Relaxed surfaces of TeGdH (P-6m2)

Miller indices refer to the conventional cell with roughly a = 4.0 Å, c = 4.2 Å. A slab's termination, or an adsorbate's site, needn't be the most stable one. Unless it was free, the lattice is the bulk crystal's, which may come from another functional.

A (0001) slab (8 Gd, 8 H and 8 Te atoms), relaxed in r2SCAN:
24
Lattice="4.0439 0 0 0 7.0042 0 0 0 32.4802" pbc="T T F"
Te 0 6.806 7.761
H 0 2.543 9.458
Gd 2.022 1.026 9.686
H 2.022 5.771 9.942
Gd 0 4.788 9.96
Te 0 0.058 11.99
Te 2.022 3.466 11.951
Gd 2.022 1.182 14.124
H 0 2.354 14.119
Gd 0 4.678 14.092
H 2.022 5.841 14.094
Te 0 0.011 16.241
Te 2.022 3.513 16.238
Gd 2.022 1.175 18.388
H 0 2.339 18.385
Gd 0 4.684 18.355
H 2.022 5.856 18.36
Te 2.022 3.56 20.489
Te 0 6.967 20.529
Gd 2.022 1.286 22.519
H 0 2.269 22.537
Gd 0 4.528 22.794
H 2.022 6.045 23.021
Te 2.022 3.304 24.719

A (10-11) slab (16 Gd, 16 H and 16 Te atoms), relaxed in r2SCAN with the first 16 atoms held:
48
Lattice="8.0878 0 0 0 11.0373 0 0 0 26.2463" pbc="T T F"
Gd 0 0.166 11.319
Gd 4.044 0.166 11.319
Gd 2.022 5.685 11.319
Gd 6.066 5.685 11.319
H 2.022 4.204 13.123
H 6.066 4.204 13.123
H 0 9.722 13.123
H 4.044 9.722 13.123
Te 2.022 1.074 13.574
Te 6.066 1.074 13.574
Te 0 6.592 13.574
Te 4.044 6.592 13.574
Gd 0 3.463 14.025
Gd 4.044 3.463 14.025
Gd 2.022 8.981 14.025
Gd 6.066 8.981 14.025
H 8.077 2.9 7.94
H 2.033 8.419 7.94
Te 4.043 0.172 8.107
Te 6.067 5.691 8.107
Te 2.041 5.439 8.177
Te 8.069 10.958 8.177
Gd 1.865 2.267 8.739
Gd 6.203 2.286 8.73
Gd 0.157 7.786 8.739
Gd 3.907 7.805 8.73
H 1.994 0.906 10.533
H 6.087 0.929 10.531
H 0.028 6.424 10.533
H 4.022 6.448 10.531
Te 4.049 3.294 10.872
Te 6.061 8.812 10.872
Te 8.079 3.306 10.961
Te 2.031 8.825 10.961
H 8.083 1.918 15.631
H 2.027 7.437 15.631
H 4.061 1.953 15.974
H 6.049 7.471 15.975
Te 2.021 4.236 16.393
Te 0.001 9.755 16.393
Te 6.072 4.355 16.55
Te 4.038 9.874 16.55
Gd 1.858 1.177 16.567
Gd 6.235 1.214 16.574
Gd 0.163 6.696 16.567
Gd 3.875 6.733 16.574
H 0.008 1.5 17.778
H 2.014 7.019 17.778

A (20-21) slab (8 Gd, 8 H and 8 Te atoms), relaxed in r2SCAN with the first 9 atoms held:
24
Lattice="4.0439 0 0 2.0219 9.221 0 0 0 28.1088" pbc="T T F"
Gd 4.044 5.031 12.03
Te 2.022 2.615 12.3
H 4.044 0.199 12.57
Gd 4.044 8.977 13.649
Te 2.022 6.561 13.919
H 4.044 4.145 14.189
Gd 2.022 3.701 15.269
Te 4.044 1.285 15.539
H 4.044 8.09 15.809
H 4.044 6.672 7.904
Gd 2.022 6.165 8.901
Te 4.044 3.894 9.072
H 2.022 1.386 9.58
Gd 4.043 1.123 10.436
Te 4.044 7.89 10.669
H 2.022 5.484 11.05
Gd 2.021 7.702 16.869
Te 4.044 5.228 17.08
H 2.022 2.818 17.482
Gd 4.043 2.384 18.496
H 2.022 6.725 19.022
Te 4.044 9.141 19.008
Gd 4.044 6.149 19.846
Te 2.022 3.917 20.557

A (11-20) slab (12 Gd, 12 H and 12 Te atoms), relaxed in r2SCAN:
36
Lattice="7.0042 0 0 0 8.5301 0 0 0 25.5297" pbc="T T F"
Te 6.867 0 7.432
Te 6.867 4.265 7.432
H 2.573 2.133 7.886
H 2.573 6.398 7.886
Gd 4.726 2.133 7.994
Gd 4.726 6.398 7.994
Gd 1.133 2.133 9.58
Gd 1.133 6.398 9.58
Te 3.462 0 9.808
H 5.812 2.133 9.828
Te 3.462 4.265 9.808
H 5.812 6.398 9.828
Te 6.991 0 11.687
H 2.319 2.133 11.735
Te 6.991 4.265 11.687
H 2.319 6.398 11.735
Gd 4.643 2.133 11.837
Gd 4.643 6.398 11.837
Gd 1.141 2.133 13.692
Gd 1.141 6.398 13.692
Te 3.489 0 13.843
H 5.821 2.133 13.794
Te 3.489 4.265 13.843
H 5.821 6.398 13.794
Te 6.964 0 15.721
H 2.31 2.133 15.702
Te 6.964 4.265 15.721
H 2.31 6.398 15.702
Gd 4.635 2.133 15.95
Gd 4.635 6.398 15.95
Gd 1.224 2.133 17.536
Gd 1.224 6.398 17.536
H 6.075 2.133 17.643
H 6.075 6.398 17.643
Te 3.365 0 18.097
Te 3.365 4.265 18.097

A (11-22) slab (14 Gd, 14 H and 14 Te atoms), relaxed in r2SCAN:
42
Lattice="7.0042 0 0 0 11.7548 0 0 0 24.2236" pbc="T T F"
Te 0.028 0.088 7.533
Te 0.028 5.965 7.533
H 5.899 2.827 7.983
Gd 0.994 2.972 7.967
H 5.899 8.705 7.983
Gd 0.994 8.849 7.967
Te 3.514 4.493 9.049
Te 3.514 10.371 9.049
H 2.378 1.582 9.113
H 2.378 7.459 9.113
Gd 4.731 1.523 9.222
Gd 4.731 7.4 9.222
Gd 1.193 0.136 10.558
H 5.839 0.139 10.642
Gd 1.193 6.013 10.558
H 5.839 6.016 10.642
Te 6.996 3.089 10.755
Te 6.996 8.967 10.755
Te 3.481 1.704 12.112
H 2.314 4.643 12.112
Gd 4.6 4.643 12.112
Te 3.481 7.581 12.112
H 2.314 10.52 12.112
Gd 4.6 10.52 12.112
Te 6.996 0.318 13.469
Te 6.996 6.196 13.469
H 5.839 3.269 13.581
H 5.839 9.146 13.581
Gd 1.193 3.272 13.666
Gd 1.193 9.149 13.666
Gd 4.731 1.885 15.001
Gd 4.731 7.762 15.001
H 2.378 1.826 15.11
H 2.378 7.703 15.11
Te 3.514 4.792 15.174
Te 3.514 10.669 15.174
H 5.899 0.58 16.241
H 5.899 6.458 16.241
Gd 0.994 0.436 16.256
Gd 0.994 6.313 16.256
Te 0.028 3.32 16.691
Te 0.028 9.197 16.691

A (10-10) slab (8 Gd, 8 H and 8 Te atoms), relaxed in r2SCAN with the first 8 atoms held:
24
Lattice="4.0439 0 0 0 8.5301 0 0 0 28.2611" pbc="T T F"
Gd 2.022 2.133 12.379
Gd 2.022 6.398 12.379
Te 0 0 13.547
Te 0 4.265 13.547
H 2.022 2.133 14.714
H 2.022 6.398 14.714
Gd 0 2.133 15.882
Gd 0 6.398 15.882
H 2.022 2.133 7.805
H 2.022 6.398 7.805
Gd 0 2.133 8.937
Gd 0 6.398 8.937
Te 2.022 0 9.973
Te 2.022 4.265 9.973
H 0 2.133 11.133
H 0 6.398 11.133
Te 2.022 0 17.018
Te 2.022 4.265 17.018
H 0 2.133 18.12
H 0 6.398 18.12
Gd 2.022 2.133 19.384
Gd 2.022 6.398 19.384
Te 0 0 20.632
Te 0 4.265 20.632
